Relaxed structures: P63/m Si3N4(10-10) on Pnma Sb2S3(100)

4 cells of Si3N4(10-10) on 2 of Sb2S3(100), with [1-210] along [010]; the film is strained by +1.1% and −3.4% in the plane and +0.5% along its normal. The learned potential PET-MAD placed the film on the substrate, for up to three pairs of terminations. DFT then relaxed up to 6 Å on each side of the interface, with the rest of the substrate held and the rest of the film rigid, and the same atoms of each slab alone.

The interface (96 N, 48 S, 32 Sb and 72 Si atoms), relaxed in r2SCAN+rVV10:
248
Lattice="7.6777 0 0 0 11.2201 0 0 0 56" pbc="T T F"
S 0.951 2.081 7.126
S 4.79 2.081 7.126
Sb 2.872 0.428 7.815
Sb 6.71 0.428 7.815
S 2.871 4.945 7.867
S 6.71 4.945 7.867
S 0.956 9.772 8.943
S 4.794 9.772 8.943
Sb 0.952 3.829 9.054
Sb 4.791 3.829 9.054
Sb 2.875 7.598 9.803
Sb 6.714 7.598 9.803
S 2.875 1.307 10.086
S 6.713 1.307 10.086
S 0.954 6.249 10.838
S 4.793 6.249 10.838
Sb 0.949 10.801 11.178
Sb 4.788 10.801 11.178
S 2.873 9.023 11.854
S 6.712 9.023 11.854
S 0.96 3.47 12.856
S 4.799 3.47 12.856
Sb 2.879 5.224 13.509
Sb 6.718 5.224 13.509
S 2.879 0.681 13.78
S 6.718 0.681 13.78
S 0.96 6.979 14.629
S 4.799 6.979 14.629
Sb 0.96 1.948 14.874
Sb 4.799 1.948 14.874
Sb 2.879 9.272 15.53
Sb 6.718 9.272 15.53
S 2.879 4.241 15.774
S 6.718 4.241 15.774
S 0.96 10.539 16.623
S 4.799 10.539 16.623
Sb 0.96 5.997 16.895
Sb 4.799 5.997 16.895
S 2.879 7.751 17.547
S 6.718 7.751 17.547
S 0.96 2.14 18.578
S 4.799 2.14 18.578
Sb 2.879 0.387 19.23
Sb 6.718 0.387 19.23
S 2.879 4.929 19.502
S 6.718 4.929 19.502
S 0.96 9.851 20.351
S 4.799 9.851 20.351
Sb 0.96 3.662 20.595
Sb 4.799 3.662 20.595
Sb 2.879 7.558 21.251
Sb 6.718 7.558 21.251
S 2.879 1.369 21.496
S 6.718 1.369 21.496
S 0.96 6.291 22.345
S 4.799 6.291 22.345
Sb 0.96 10.834 22.616
Sb 4.799 10.834 22.616
S 2.879 9.08 23.269
S 6.718 9.08 23.269
S 4.838 3.381 24.165
S 1.058 3.31 24.413
Sb 3.016 4.988 24.793
Sb 6.952 5.434 25.049
S 6.724 0.656 25.317
S 2.923 0.592 25.355
S 4.872 6.851 25.819
S 1.001 7.135 25.957
Sb 4.903 2.143 26.299
Sb 0.96 1.798 26.426
Sb 7.079 8.777 26.792
Sb 3.159 9.73 27.08
S 2.915 4.261 27.164
S 6.715 4.2 27.256
S 0.992 10.279 28.022
Sb 4.739 5.822 28.106
S 4.42 0.01 28.592
S 6.599 7.471 28.851
S 3.251 7.709 28.929
Sb 0.605 5.589 29.592
Si 4.304 10.896 30.745
Si 4.348 5.307 30.791
Si 4.281 8.095 30.872
N 0.284 4.005 31.108
N 0.278 1.164 31.163
N 0.304 9.474 31.228
N 5.165 9.496 31.169
N 5.163 1.058 31.293
N 5.173 3.9 31.267
N 2.714 5.313 31.344
N 0.363 6.689 31.305
N 5.173 6.688 31.294
N 2.711 2.502 31.402
Si 4.352 2.468 31.37
N 2.731 10.902 31.375
N 2.798 8.133 31.668
Si 1.768 1.048 31.814
Si 1.804 3.9 31.861
Si 1.799 9.528 31.9
Si 1.904 6.749 32.008
Si 6.705 1.062 32.207
Si 6.683 3.913 32.227
Si 6.65 9.515 32.182
Si 6.635 6.725 32.282
N 6.518 2.505 33.196
N 6.559 5.296 33.235
N 6.518 8.121 33.232
N 6.521 10.904 33.22
N 1.748 1.093 33.593
N 1.707 3.903 33.589
N 1.715 6.698 33.69
N 1.718 9.529 33.658
Si 1.681 2.481 34.572
Si 1.664 5.287 34.62
Si 1.678 8.137 34.621
Si 1.676 10.927 34.598
Si 6.37 2.498 34.938
Si 6.364 8.119 34.949
Si 6.368 10.914 34.931
Si 6.365 5.303 34.957
N 5.502 1.103 35.411
N 5.501 3.899 35.414
N 5.503 6.705 35.42
N 5.504 9.516 35.43
N 0.293 2.508 35.616
N 3.077 2.503 35.6
N 0.279 5.293 35.64
N 3.074 5.297 35.615
N 0.279 8.109 35.64
N 3.077 8.108 35.631
N 0.282 10.935 35.635
N 3.073 10.919 35.629
Si 3.918 1.096 36.111
Si 3.918 3.901 36.111
Si 3.918 6.706 36.111
Si 3.918 9.511 36.111
Si 0.501 2.508 37.35
Si 0.501 5.313 37.35
Si 0.501 8.118 37.35
Si 0.501 10.923 37.35
N 4.126 1.101 37.828
N 4.126 3.906 37.828
N 4.126 6.711 37.828
N 4.126 9.516 37.828
N 1.337 1.106 37.866
N 1.337 3.911 37.866
N 1.337 6.716 37.866
N 1.337 9.521 37.866
N 6.587 2.507 38.032
N 6.587 5.312 38.032
N 6.587 8.117 38.032
N 6.587 10.922 38.032
Si 5.722 1.105 38.498
Si 5.722 3.91 38.498
Si 5.722 6.715 38.498
Si 5.722 9.52 38.498
Si 2.747 1.103 38.874
Si 2.747 3.908 38.874
Si 2.747 6.713 38.874
Si 2.747 9.518 38.874
N 2.726 2.506 39.853
N 2.726 5.311 39.853
N 2.726 8.116 39.853
N 2.726 10.921 39.853
N 5.539 1.099 40.218
N 5.539 3.905 40.218
N 5.539 6.71 40.218
N 5.539 9.515 40.218
Si 5.513 2.503 41.197
Si 5.513 5.308 41.197
Si 5.513 8.113 41.197
Si 5.513 10.918 41.197
Si 2.535 2.501 41.572
Si 2.535 5.306 41.572
Si 2.535 8.111 41.572
Si 2.535 10.916 41.572
N 1.669 1.099 42.033
N 1.669 3.904 42.033
N 1.669 6.709 42.033
N 1.669 9.514 42.033
N 4.132 2.507 42.242
N 6.922 2.499 42.206
N 4.132 5.312 42.242
N 6.922 5.304 42.206
N 4.132 8.117 42.242
N 6.922 8.109 42.206
N 4.132 10.922 42.242
N 6.922 10.914 42.206
Si 0.079 1.096 42.721
Si 0.079 3.901 42.721
Si 0.079 6.706 42.721
Si 0.079 9.511 42.721
Si 4.34 2.508 43.96
Si 4.34 5.313 43.96
Si 4.34 8.118 43.96
Si 4.34 10.923 43.96
N 0.285 1.102 44.446
N 0.285 3.908 44.446
N 0.285 6.713 44.446
N 0.285 9.518 44.446
N 5.169 1.105 44.483
N 5.169 3.91 44.483
N 5.169 6.715 44.483
N 5.169 9.52 44.483
N 2.745 2.505 44.625
N 2.745 5.311 44.625
N 2.745 8.116 44.625
N 2.745 10.921 44.625
Si 1.889 1.103 45.091
Si 1.889 3.908 45.091
Si 1.889 6.713 45.091
Si 1.889 9.518 45.091
Si 6.578 1.103 45.485
Si 6.578 3.908 45.485
Si 6.578 6.713 45.485
Si 6.578 9.518 45.485
N 6.536 2.506 46.468
N 6.536 5.311 46.468
N 6.536 8.116 46.468
N 6.536 10.921 46.468
N 1.776 1.103 46.821
N 1.776 3.908 46.821
N 1.776 6.713 46.821
N 1.776 9.518 46.821
Si 1.553 2.505 47.802
Si 1.553 5.31 47.802
Si 1.553 8.115 47.802
Si 1.553 10.92 47.802
Si 6.555 2.506 48.224
Si 6.555 5.311 48.224
Si 6.555 8.116 48.224
Si 6.555 10.921 48.224
N 5.598 1.104 48.675
N 3.126 2.506 48.745
N 5.598 3.909 48.675
N 3.126 5.311 48.745
N 5.598 6.714 48.675
N 3.126 8.116 48.745
N 5.598 9.519 48.675
N 3.126 10.921 48.745
Si 3.98 1.103 48.751
Si 3.98 3.908 48.751
Si 3.98 6.713 48.751
Si 3.98 9.518 48.751
N 0.353 2.512 48.902
N 0.353 5.317 48.902
N 0.353 8.122 48.902
N 0.353 10.927 48.902

The strained slab of P63/m Si3N4(10-10) alone (96 N and 72 Si atoms), relaxed in r2SCAN+rVV10:
168
Lattice="7.6777 0 0 0 11.2201 0 0 0 32" pbc="T T F"
N 0.29 1.098 7.132
N 0.29 3.903 7.132
N 0.29 6.708 7.132
N 0.29 9.513 7.132
N 5.199 1.098 7.214
N 5.199 3.903 7.214
N 5.199 6.708 7.214
N 5.199 9.513 7.214
Si 4.347 2.5 7.315
Si 4.347 5.305 7.315
Si 4.347 8.11 7.315
Si 4.347 10.915 7.315
N 2.726 2.5 7.41
N 2.726 5.306 7.41
N 2.726 8.111 7.41
N 2.726 10.915 7.41
Si 1.744 1.098 7.822
Si 1.745 3.903 7.822
Si 1.744 6.708 7.822
Si 1.744 9.513 7.822
Si 6.758 1.097 8.197
Si 6.758 3.902 8.197
Si 6.758 6.708 8.198
Si 6.758 9.513 8.197
N 6.472 2.5 9.186
N 6.472 5.305 9.185
N 6.472 8.111 9.186
N 6.472 10.915 9.186
N 1.738 1.098 9.582
N 1.738 3.903 9.582
N 1.738 6.708 9.582
N 1.738 9.513 9.582
Si 1.68 2.501 10.556
Si 1.679 5.306 10.556
Si 1.68 8.11 10.556
Si 1.68 10.915 10.556
Si 6.363 2.501 10.919
Si 6.363 5.306 10.919
Si 6.363 8.111 10.919
Si 6.363 10.916 10.919
N 5.502 1.098 11.391
N 5.502 3.903 11.391
N 5.502 6.708 11.391
N 5.502 9.513 11.391
N 0.286 2.503 11.588
N 3.079 2.499 11.573
N 0.285 5.309 11.588
N 3.078 5.304 11.573
N 0.286 8.113 11.588
N 3.078 8.109 11.573
N 0.286 10.918 11.588
N 3.078 10.914 11.573
Si 3.915 1.096 12.075
Si 3.915 3.901 12.075
Si 3.915 6.706 12.075
Si 3.915 9.511 12.075
Si 0.499 2.508 13.315
Si 0.499 5.313 13.315
Si 0.499 8.118 13.315
Si 0.499 10.923 13.315
N 1.334 1.106 13.83
N 4.123 1.101 13.793
N 1.334 3.911 13.83
N 4.123 3.906 13.793
N 1.334 6.716 13.83
N 4.123 6.711 13.793
N 1.334 9.521 13.83
N 4.123 9.516 13.793
N 6.584 2.507 13.996
N 6.584 5.312 13.996
N 6.584 8.117 13.996
N 6.584 10.922 13.996
Si 5.72 1.105 14.463
Si 5.72 3.91 14.463
Si 5.72 6.715 14.463
Si 5.72 9.52 14.463
Si 2.744 1.103 14.839
Si 2.744 3.908 14.839
Si 2.744 6.713 14.839
Si 2.744 9.518 14.839
N 2.723 2.506 15.817
N 2.723 5.311 15.817
N 2.723 8.116 15.817
N 2.723 10.921 15.817
N 5.536 1.099 16.183
N 5.536 3.904 16.183
N 5.536 6.709 16.183
N 5.536 9.514 16.183
Si 5.51 2.502 17.162
Si 5.51 5.307 17.162
Si 5.51 8.112 17.162
Si 5.51 10.918 17.162
Si 2.533 2.5 17.537
Si 2.533 5.305 17.537
Si 2.533 8.11 17.537
Si 2.533 10.915 17.537
N 1.667 1.099 17.998
N 1.667 3.904 17.998
N 1.667 6.709 17.998
N 1.667 9.514 17.998
N 4.129 2.506 18.206
N 6.919 2.499 18.171
N 4.129 5.311 18.206
N 6.919 5.304 18.171
N 4.129 8.117 18.206
N 6.919 8.109 18.171
N 4.129 10.921 18.206
N 6.919 10.914 18.171
Si 0.076 1.096 18.685
Si 0.076 3.901 18.685
Si 0.076 6.706 18.685
Si 0.076 9.511 18.685
Si 4.338 2.508 19.925
Si 4.338 5.313 19.925
Si 4.338 8.118 19.925
Si 4.338 10.923 19.925
N 0.283 1.102 20.41
N 5.166 1.105 20.448
N 0.283 3.907 20.41
N 5.166 3.91 20.448
N 0.283 6.712 20.41
N 5.166 6.715 20.448
N 0.283 9.517 20.41
N 5.166 9.52 20.448
N 2.743 2.505 20.59
N 2.743 5.31 20.59
N 2.743 8.115 20.59
N 2.743 10.92 20.59
Si 1.886 1.102 21.055
Si 1.886 3.907 21.055
Si 1.886 6.712 21.055
Si 1.886 9.517 21.055
Si 6.576 1.103 21.45
Si 6.576 3.908 21.45
Si 6.576 6.713 21.45
Si 6.576 9.518 21.45
N 6.533 2.506 22.433
N 6.533 5.311 22.433
N 6.533 8.116 22.433
N 6.533 10.921 22.433
N 1.773 1.102 22.785
N 1.773 3.907 22.785
N 1.773 6.712 22.785
N 1.773 9.518 22.785
Si 1.55 2.505 23.767
Si 1.55 5.31 23.767
Si 1.55 8.115 23.767
Si 1.55 10.92 23.767
Si 6.552 2.505 24.188
Si 6.552 5.31 24.188
Si 6.552 8.115 24.188
Si 6.552 10.921 24.188
N 5.595 1.103 24.64
N 5.595 3.908 24.64
N 5.595 6.713 24.64
N 5.595 9.518 24.64
Si 3.977 1.103 24.715
N 3.124 2.505 24.71
Si 3.977 3.908 24.715
N 3.124 5.31 24.71
Si 3.977 6.713 24.715
N 3.124 8.115 24.71
Si 3.977 9.518 24.715
N 3.124 10.92 24.71
N 0.35 2.512 24.866
N 0.35 5.317 24.866
N 0.35 8.122 24.866
N 0.35 10.927 24.866
